Relaxed structures: Co(0001) on LaScO3(010) (orthorhombic perovskite structure)

The metal film is strained to fit the substrate, and the learned potential PET-MAD placed it. DFT then relaxed the substrate's upper half and the film's two nearest planes, with the rest of the film rigid.

The substrate's slab alone (24 La, 72 O and 24 Sc atoms), relaxed in r2SCAN+rVV10:
120
Lattice="5.6646 5.7757 0 -11.3291 5.7757 0 0 0 34.8561" pbc="T T F"
Sc -2.924 2.979 5.5
Sc 2.74 2.979 5.5
Sc -2.924 8.755 5.5
O 1.393 1.767 5.837
O -4.271 7.543 5.837
O 1.393 7.543 5.837
O -3.883 4.508 5.894
O 1.782 4.508 5.894
O -3.883 10.283 5.894
O -2.118 2.675 7.278
O -7.783 8.45 7.278
O -2.118 8.45 7.278
La -5.485 3.242 7.424
La 0.179 3.242 7.424
La -8.633 6.034 7.429
La -2.969 6.034 7.429
La 2.696 6.034 7.429
La -5.485 9.017 7.424
O -6.37 5.476 7.501
O -0.705 5.476 7.501
O 4.959 5.476 7.501
O 1.191 1.709 8.992
O -4.006 4.567 9.017
O 1.659 4.567 9.017
O -4.473 7.485 8.992
O 1.191 7.485 8.992
O -4.006 10.343 9.017
Sc -5.719 5.791 9.402
Sc -0.055 5.791 9.402
Sc 5.61 5.791 9.402
Sc -2.798 2.889 9.463
Sc -8.463 8.665 9.463
Sc -2.798 8.665 9.463
O -1.674 1.208 9.883
O -6.839 4.072 9.923
O -1.174 4.072 9.923
O -7.339 6.984 9.883
O -1.674 6.984 9.883
O -6.839 9.847 9.923
O -3.376 3.058 11.447
O 2.289 3.058 11.447
O -3.375 8.834 11.447
La -0.055 2.636 11.471
La -8.449 5.53 11.47
La -2.785 5.53 11.47
La 2.88 5.53 11.47
O -10.779 5.961 11.461
O -5.114 5.961 11.461
O 0.55 5.961 11.461
La -5.719 8.411 11.471
La -0.055 8.411 11.471
O -1.675 1.18 13.063
O -6.822 4.068 13.063
O -1.158 4.068 13.063
O -7.339 6.956 13.063
O -1.675 6.956 13.063
O -6.822 9.844 13.063
Sc 0 0 13.481
Sc -2.832 2.888 13.481
Sc 2.832 2.888 13.481
Sc -5.665 5.776 13.481
Sc 0 5.776 13.481
Sc -2.832 8.664 13.481
O 1.153 1.713 13.89
O -3.986 4.601 13.873
O 1.678 4.601 13.873
O -4.512 7.488 13.89
O 1.153 7.489 13.89
O -3.986 10.376 13.873
O -2.284 2.701 15.498
La -5.62 3.132 15.486
La 0.045 3.132 15.486
O -6.207 5.603 15.512
O -0.543 5.603 15.512
O 5.122 5.603 15.512
La -8.552 6.025 15.483
La -2.887 6.025 15.483
La 2.777 6.025 15.483
O -7.949 8.477 15.498
O -2.284 8.477 15.498
La -5.62 8.907 15.486
O -4.008 4.589 17.029
O 1.657 4.589 17.029
O -4.008 10.365 17.029
O 1.157 1.677 17.072
O -4.507 7.453 17.072
O 1.157 7.453 17.072
Sc -11.295 5.772 17.495
Sc -5.63 5.772 17.495
Sc 0.034 5.772 17.495
Sc -2.889 2.871 17.555
Sc 2.776 2.871 17.555
Sc -2.889 8.647 17.555
O -6.84 4.096 17.941
O -1.175 4.096 17.941
O -6.84 9.871 17.941
O -1.641 1.177 17.966
O -7.306 6.953 17.966
O -1.641 6.953 17.966
La -0.139 2.628 19.528
O -3.54 3.187 19.455
O 2.125 3.187 19.455
La -8.317 5.421 19.533
La -2.653 5.421 19.533
La 3.012 5.421 19.533
La -5.803 8.404 19.528
La -0.139 8.404 19.528
O -3.539 8.962 19.455
O -10.615 5.987 19.678
O -4.951 5.987 19.678
O 0.714 5.987 19.678
O -1.438 1.119 21.12
O -6.716 4.155 21.062
O -1.052 4.155 21.062
O -7.102 6.895 21.12
O -1.438 6.895 21.12
O -6.716 9.931 21.062
Sc -5.756 5.683 21.456
Sc -0.091 5.683 21.456
Sc 5.573 5.683 21.456

The strained film alone (80 Co atoms), relaxed in r2SCAN+rVV10:
80
Lattice="5.6646 5.7757 0 -11.3291 5.7757 0 0 0 34.8561" pbc="T T F"
Co 0.817 0.873 23.575
Co -3.148 2.028 23.575
Co -0.882 2.606 23.575
Co 1.383 3.184 23.575
Co -4.848 3.761 23.575
Co 3.649 3.761 23.575
Co -2.582 4.339 23.575
Co -8.813 4.916 23.575
Co -0.316 4.916 23.575
Co -6.547 5.494 23.575
Co 1.95 5.494 23.575
Co -4.281 6.072 23.575
Co 4.216 6.072 23.575
Co -2.015 6.649 23.575
Co -8.246 7.227 23.575
Co 0.251 7.227 23.575
Co -5.98 7.804 23.575
Co -3.715 8.382 23.575
Co -1.449 8.959 23.575
Co -5.414 10.114 23.575
Co -1.842 1.61 25.544
Co 0.424 2.187 25.544
Co 2.69 2.765 25.544
Co -3.541 3.342 25.544
Co -1.275 3.92 25.544
Co -7.506 4.498 25.544
Co 0.991 4.498 25.544
Co -5.24 5.075 25.544
Co 3.256 5.075 25.544
Co -2.974 5.653 25.544
Co 5.522 5.653 25.544
Co -9.206 6.23 25.544
Co -0.709 6.23 25.544
Co -6.94 6.808 25.544
Co 1.557 6.808 25.544
Co -4.674 7.385 25.544
Co -2.408 7.963 25.544
Co -0.142 8.54 25.544
Co -6.373 9.118 25.544
Co -4.108 9.696 25.544
Co 0.814 0.877 27.627
Co -3.151 2.033 27.627
Co -0.885 2.61 27.627
Co 1.38 3.188 27.627
Co -4.851 3.765 27.627
Co 3.646 3.765 27.627
Co -2.585 4.343 27.627
Co -8.816 4.92 27.627
Co -0.319 4.92 27.627
Co -6.55 5.498 27.627
Co 1.947 5.498 27.627
Co -4.284 6.076 27.627
Co 4.213 6.076 27.627
Co -2.018 6.653 27.627
Co -8.249 7.231 27.627
Co 0.248 7.231 27.627
Co -5.983 7.808 27.627
Co -3.718 8.386 27.627
Co -1.452 8.963 27.627
Co -5.417 10.119 27.627
Co -1.829 1.648 29.631
Co 0.436 2.225 29.631
Co 2.702 2.803 29.631
Co -3.529 3.38 29.631
Co -1.263 3.958 29.631
Co -7.494 4.535 29.631
Co 1.003 4.535 29.631
Co -5.228 5.113 29.631
Co 3.269 5.113 29.631
Co -2.962 5.691 29.631
Co 5.535 5.691 29.631
Co -9.193 6.268 29.631
Co -0.697 6.268 29.631
Co -6.928 6.846 29.631
Co 1.569 6.846 29.631
Co -4.662 7.423 29.631
Co -2.396 8.001 29.631
Co -0.13 8.579 29.631
Co -6.361 9.156 29.631
Co -4.095 9.734 29.631
